Relaxed structures from a DFT study of the Σ11 (441)/(-2-25)[1-10] asymmetric tilt grain boundary in rock-salt TiN

They can include metastable forms and reference structures, such as a clean host or a free molecule. Learned potentials proposed many of the starting structures, and made any amorphous part.

One form of the boundary (76 N and 76 Ti atoms), relaxed in r2SCAN:
152
Lattice="2.9926 0 0 0 17.1912 0.0027 0 -6.4799 29.1259" pbc="T T T"
N 1.496 0 0
Ti 0 8.596 0
N 0 6.522 0.376
Ti 1.496 15.096 0.399
Ti 0 4.442 0.688
N 1.496 13.017 0.756
N 0 2.338 1.052
Ti 1.496 10.935 1.114
Ti 0 0.238 1.455
N 1.496 8.854 1.479
Ti 1.496 6.779 1.873
N 0 15.381 1.894
N 1.496 4.692 2.177
Ti 0 13.306 2.205
Ti 1.496 2.593 2.508
N 0 11.187 2.573
N 1.496 0.523 2.94
Ti 0 9.081 2.97
N 0 7.016 3.37
Ti 1.496 15.681 3.413
Ti 0 4.965 3.673
N 1.496 13.555 3.689
N 0 2.864 3.931
Ti 1.496 11.434 4.017
Ti 0 0.816 4.425
N 1.496 9.357 4.456
Ti 1.496 7.266 4.876
N 0 15.949 4.898
N 1.496 5.153 5.173
Ti 0 13.741 5.172
Ti 1.496 3.05 5.256
N 0 11.721 5.434
N 1.496 1.176 5.925
Ti 0 9.623 5.898
N 0 7.663 6.242
Ti 1.496 -0.785 6.292
N 1.496 13.894 6.601
Ti 0 4.98 6.745
Ti 1.496 11.779 6.965
N 0 10.674 7.736
N 1.496 5.931 7.784
Ti 1.496 2.306 7.878
Ti 0 14.478 7.879
Ti 0 7.3 8.272
N 1.496 -1.343 8.363
N 0 3.556 8.609
Ti 0 -0.12 9.118
N 1.496 8.494 9.061
Ti 1.496 4.82 9.386
Ti 0 9.907 9.518
N 0 13.54 9.526
N 1.496 1.228 9.714
N 0 6.166 10.146
Ti 1.496 14.769 10.244
Ti 0 2.494 10.486
N 1.496 11.066 10.487
N 0 -1.088 10.933
Ti 1.496 7.462 10.919
Ti 0 12.382 11.126
N 1.496 3.796 11.254
Ti 1.496 0.216 11.628
N 0 8.758 11.584
Ti 0 5.112 11.986
N 1.496 13.685 11.993
Ti 1.496 10.018 12.325
N 0 1.484 12.368
N 1.496 6.396 12.728
Ti 0 -2.182 12.772
N 0 11.34 13.049
Ti 1.496 2.761 13.101
Ti 0 7.693 13.447
N 1.496 -0.872 13.479
N 0 4.063 13.827
Ti 1.496 12.641 13.782
Ti 0 0.413 14.225
N 1.496 8.995 14.185
N 0 -3.238 14.563
Ti 1.496 5.358 14.563
N 1.496 1.721 14.942
Ti 0 10.303 14.902
Ti 1.496 -1.925 15.345
N 0 6.653 15.3
N 1.496 11.588 15.648
Ti 0 3.023 15.68
Ti 1.496 7.955 16.026
N 0 -0.624 16.078
N 1.496 4.32 16.399
Ti 0 12.898 16.355
Ti 1.496 0.698 16.802
N 0 9.232 16.758
N 1.496 -2.969 17.134
Ti 0 5.604 17.14
N 0 1.958 17.543
Ti 1.496 10.5 17.498
N 1.496 6.92 17.873
Ti 0 -1.666 18.001
Ti 1.496 3.254 18.208
N 0 11.804 18.194
N 1.496 -0.35 18.64
Ti 0 8.222 18.641
Ti 1.496 -4.053 18.882
N 0 4.55 18.981
N 1.496 9.487 19.413
N 0 -2.824 19.601
Ti 0 0.809 19.608
Ti 1.496 5.896 19.741
Ti 0 10.836 20.009
N 1.496 2.222 20.066
N 0 7.159 20.518
N 1.496 12.059 20.764
Ti 0 3.416 20.855
Ti 0 -3.762 21.247
Ti 1.496 8.41 21.249
N 1.496 4.784 21.343
N 0 0.042 21.391
Ti 1.496 -1.063 22.162
Ti 0 5.736 22.382
N 1.496 -3.178 22.526
Ti 1.496 11.501 22.835
N 0 3.053 22.885
Ti 0 1.093 23.229
N 1.496 9.54 23.202
N 0 -1.005 23.693
Ti 1.496 7.666 23.871
Ti 0 -3.025 23.955
N 1.496 5.563 23.954
N 0 -5.233 24.229
Ti 1.496 3.45 24.251
N 1.496 1.359 24.671
Ti 0 9.9 24.702
Ti 1.496 -0.718 25.11
N 0 7.852 25.195
N 1.496 -2.839 25.438
Ti 0 5.751 25.454
Ti 1.496 -4.965 25.714
N 0 3.7 25.756
Ti 0 1.634 26.157
N 1.496 10.193 26.187
N 0 -0.471 26.553
Ti 1.496 8.123 26.618
Ti 0 -2.59 26.922
N 1.496 6.024 26.95
N 0 -4.665 27.233
Ti 1.496 3.937 27.254
N 1.496 1.862 27.647
Ti 0 10.478 27.671
Ti 1.496 -0.219 28.013
N 0 8.378 28.075
N 1.496 -2.301 28.371
Ti 0 6.274 28.439
Ti 1.496 -4.38 28.728
N 0 4.193 28.751

One form of the boundary (76 N and 76 Ti atoms), relaxed in r2SCAN:
152
Lattice="2.9926 0 0 0 17.1912 -0.0015 0 -5.2291 29.0899" pbc="T T T"
N 0.748 3.262 0.172
Ti 2.244 11.832 0.239
Ti 0.748 1.165 0.542
N 2.244 9.771 0.591
Ti 2.244 7.706 0.884
N 0.748 16.273 0.91
N 2.244 5.599 1.219
Ti 0.748 14.179 1.273
Ti 2.244 3.499 1.626
N 0.748 12.111 1.721
N 2.244 1.438 2.043
Ti 0.748 10.037 2.091
N 0.748 7.956 2.382
Ti 2.244 16.543 2.365
Ti 0.748 5.856 2.677
N 2.244 14.446 2.73
N 0.748 3.771 3.101
Ti 2.244 12.367 3.225
Ti 0.748 1.731 3.554
N 2.244 10.301 3.621
N 0.748 -0.386 3.823
Ti 2.244 8.233 3.902
N 2.244 6.104 4.096
Ti 0.748 14.701 4.235
Ti 2.244 4.038 4.588
N 0.748 12.681 4.737
N 2.244 2 5.027
Ti 0.748 10.635 5.166
Ti 2.244 -0.238 5.31
Ti 0.748 6.256 5.421
N 0.748 8.383 5.38
N 2.244 14.988 5.492
N 0.748 4.388 6.08
Ti 2.244 13.121 6.232
Ti 0.748 2.402 6.451
N 2.244 11.004 6.48
N 0.748 0.021 6.674
Ti 2.244 8.091 6.932
Ti 2.244 0.462 7.953
Ti 0.748 5.432 8.033
N 0.748 9.059 7.955
N 2.244 13.926 8.091
Ti 2.244 10.445 8.39
N 0.748 1.796 8.535
N 2.244 6.675 8.771
Ti 0.748 15.047 8.809
Ti 2.244 3 9.265
N 0.748 11.553 9.256
N 2.244 -0.694 9.541
Ti 0.748 7.931 9.561
N 0.748 4.338 9.87
Ti 2.244 12.832 9.87
N 2.244 9.243 10.344
Ti 0.748 0.655 10.369
Ti 2.244 5.589 10.645
N 0.748 14.17 10.63
N 2.244 1.975 11.063
Ti 0.748 10.516 11.104
Ti 2.244 -1.689 11.361
N 0.748 6.891 11.417
Ti 0.748 3.285 11.759
N 2.244 11.838 11.776
N 0.748 -0.412 12.156
Ti 2.244 8.186 12.186
N 2.244 4.569 12.512
Ti 0.748 13.148 12.495
Ti 2.244 0.897 12.907
N 0.748 9.49 12.908
N 2.244 14.442 13.247
Ti 0.748 5.857 13.259
N 0.748 2.214 13.607
Ti 2.244 10.794 13.627
Ti 0.748 -1.451 13.965
N 2.244 7.147 14.006
Ti 2.244 3.501 14.369
N 0.748 12.112 14.354
N 2.244 -0.153 14.735
Ti 0.748 8.458 14.72
N 0.748 4.813 15.084
Ti 2.244 13.41 15.125
Ti 0.748 1.166 15.463
N 2.244 9.746 15.483
N 0.748 -2.483 15.843
Ti 2.244 6.103 15.83
N 2.244 2.47 16.181
Ti 0.748 11.063 16.183
Ti 2.244 -1.188 16.595
N 0.748 7.391 16.578
Ti 0.748 3.774 16.904
N 2.244 12.371 16.933
N 0.748 0.122 17.314
Ti 2.244 8.675 17.33
N 2.244 5.068 17.673
Ti 0.748 13.648 17.728
Ti 2.244 1.444 17.986
N 0.748 9.984 18.027
Ti 0.748 6.371 18.445
N 2.244 -2.21 18.46
N 0.748 2.717 18.745
Ti 2.244 11.305 18.72
Ti 0.748 -0.873 19.219
N 2.244 7.621 19.219
Ti 2.244 4.029 19.529
N 0.748 12.653 19.549
N 2.244 0.407 19.833
Ti 0.748 8.96 19.825
Ti 2.244 -3.087 20.28
N 0.748 5.284 20.319
N 2.244 10.164 20.555
Ti 0.748 1.515 20.699
N 0.748 -1.967 20.999
N 2.244 2.901 21.134
Ti 2.244 6.527 21.056
Ti 0.748 11.497 21.137
Ti 0.748 3.868 22.157
N 2.244 11.939 22.415
N 0.748 0.956 22.609
Ti 2.244 9.558 22.639
Ti 0.748 -1.161 22.858
N 2.244 7.571 23.01
N 0.748 -3.029 23.598
N 2.244 3.577 23.709
Ti 2.244 5.704 23.668
Ti 0.748 12.198 23.779
Ti 2.244 1.324 23.923
N 0.748 9.959 24.063
N 2.244 -0.721 24.352
Ti 0.748 7.921 24.502
Ti 2.244 -2.741 24.854
N 0.748 5.855 24.993
Ti 0.748 3.726 25.187
N 2.244 12.345 25.267
N 0.748 1.659 25.468
Ti 2.244 10.228 25.536
Ti 0.748 -0.408 25.864
N 2.244 8.189 25.989
N 0.748 -2.486 26.36
Ti 2.244 6.104 26.413
Ti 0.748 -4.583 26.724
N 2.244 4.004 26.707
Ti 2.244 1.922 26.999
N 0.748 10.521 27.047
N 2.244 -0.152 27.369
Ti 0.748 8.461 27.464
Ti 2.244 -2.22 27.816
N 0.748 6.361 27.871
N 2.244 -4.314 28.179
Ti 0.748 4.253 28.206
N 0.748 2.188 28.498
Ti 2.244 10.794 28.548
Ti 0.748 0.127 28.851
N 2.244 8.697 28.917

One form of the boundary (77 N and 77 Ti atoms), relaxed in r2SCAN:
154
Lattice="2.9926 0 0 0 17.1912 0.0007 -1.4963 7.6089 29.4445" pbc="T T T"
Ti 2.244 3.241 0.203
N 0.748 11.856 0.166
Ti 0.748 9.762 0.533
N 2.244 1.171 0.575
N 0.748 7.684 0.921
Ti 2.244 16.283 0.898
Ti 0.748 5.594 1.291
N 2.244 14.196 1.255
Ti 2.244 12.108 1.623
N 0.748 3.514 1.694
Ti 0.748 1.433 2.049
N 2.244 10.035 2.028
Ti 2.244 7.952 2.372
N 0.748 16.539 2.392
Ti 0.748 14.439 2.726
N 2.244 5.853 2.762
N 0.748 12.375 3.093
Ti 2.244 3.764 3.185
N 2.244 1.689 3.542
Ti 0.748 10.32 3.515
N 0.748 8.224 3.849
Ti 2.244 16.821 3.897
Ti 0.748 6.125 4.231
N 2.244 14.712 4.18
Ti 2.244 12.644 4.605
N 0.748 4.031 4.673
N 2.244 10.596 5.005
Ti 0.748 1.948 5.053
Ti 2.244 8.505 5.336
N 0.748 17.04 5.366
N 2.244 6.389 5.63
Ti 0.748 14.89 5.666
N 0.748 12.875 5.977
Ti 2.244 4.225 6.087
Ti 0.748 10.955 6.444
N 2.244 2.267 6.516
N 0.748 8.705 6.753
Ti 2.244 17.303 6.815
Ti 0.748 6.591 7.004
N 2.244 15.113 7.024
Ti 2.244 9.21 8.163
N 0.748 17.821 8.199
N 2.244 5.823 8.37
Ti 0.748 14.507 8.41
N 0.748 10.62 8.691
Ti 2.244 19.198 8.746
N 2.244 15.567 9.427
N 0.748 3.265 9.501
Ti 0.748 6.914 9.463
Ti 2.244 11.857 9.516
N 2.244 8.255 9.99
Ti 0.748 16.855 9.975
Ti 2.244 4.548 10.138
N 0.748 13.203 10.168
Ti 0.748 9.551 10.641
N 2.244 18.172 10.656
Ti 2.244 14.431 11.038
N 0.748 5.833 11.076
N 2.244 10.882 11.343
Ti 0.748 19.43 11.411
Ti 2.244 7.213 11.83
N 0.748 15.771 11.819
N 2.244 3.543 12.109
Ti 0.748 12.164 12.094
N 0.748 8.519 12.523
Ti 2.244 17.092 12.553
Ti 0.748 4.844 12.831
N 2.244 13.436 12.894
Ti 2.244 9.818 13.246
N 0.748 18.403 13.252
N 2.244 6.138 13.63
Ti 0.748 14.737 13.626
N 0.748 11.119 13.962
Ti 2.244 19.686 13.985
Ti 0.748 7.448 14.373
N 2.244 16.031 14.376
N 0.748 3.805 14.722
Ti -0.748 12.401 14.722
N -0.748 8.77 15.068
Ti 0.748 17.353 15.071
Ti -0.748 5.115 15.459
N 0.748 13.682 15.482
Ti 0.748 10.064 15.818
N -0.748 18.663 15.814
N 0.748 6.398 16.192
Ti -0.748 14.983 16.198
N -0.748 11.365 16.55
Ti 0.748 19.957 16.613
Ti -0.748 7.709 16.891
N 0.748 16.282 16.921
Ti 0.748 12.637 17.35
N -0.748 21.258 17.335
N 0.748 9.03 17.625
Ti -0.748 17.588 17.614
Ti 0.748 5.371 18.033
N -0.748 13.92 18.101
Ti -0.748 10.37 18.407
N 0.748 18.968 18.368
N -0.748 6.629 18.788
Ti 0.748 15.25 18.803
N 0.748 11.599 19.276
Ti -0.748 20.253 19.306
Ti 0.748 7.946 19.469
N -0.748 16.547 19.455
Ti -0.748 12.944 19.928
N 0.748 21.536 19.944
N -0.748 9.234 20.017
Ti 0.748 17.887 19.981
Ti -0.748 5.603 20.699
N 0.748 14.181 20.753
Ti 0.748 10.295 21.034
N -0.748 18.979 21.074
N 0.748 6.98 21.245
Ti -0.748 15.591 21.281
N -0.748 9.688 22.42
Ti 0.748 18.21 22.441
Ti -0.748 7.498 22.63
N 0.748 16.096 22.691
N -0.748 22.535 22.928
Ti 0.748 13.846 23
Ti -0.748 20.576 23.357
N 0.748 11.927 23.468
Ti 0.748 9.912 23.778
N -0.748 18.412 23.814
N 0.748 7.761 24.078
Ti -0.748 16.297 24.109
N -0.748 14.205 24.439
Ti 0.748 22.853 24.392
Ti -0.748 12.157 24.839
N 0.748 20.77 24.771
Ti 0.748 18.676 25.214
N -0.748 10.089 25.264
Ti -0.748 7.98 25.547
N 0.748 16.578 25.595
Ti 0.748 14.481 25.929
N -0.748 23.112 25.902
Ti -0.748 21.037 26.259
N 0.748 12.426 26.351
Ti 0.748 10.363 26.719
N -0.748 18.948 26.682
N 0.748 8.263 27.052
Ti -0.748 16.849 27.072
N -0.748 14.766 27.416
Ti 0.748 23.368 27.395
Ti -0.748 12.694 27.821
N 0.748 21.287 27.75
N -0.748 10.605 28.189
Ti 0.748 19.208 28.154
Ti -0.748 8.518 28.546
N 0.748 17.118 28.523
Ti 0.748 15.039 28.912
N -0.748 23.631 28.869
Ti -0.748 21.56 29.241
N 0.748 12.945 29.278
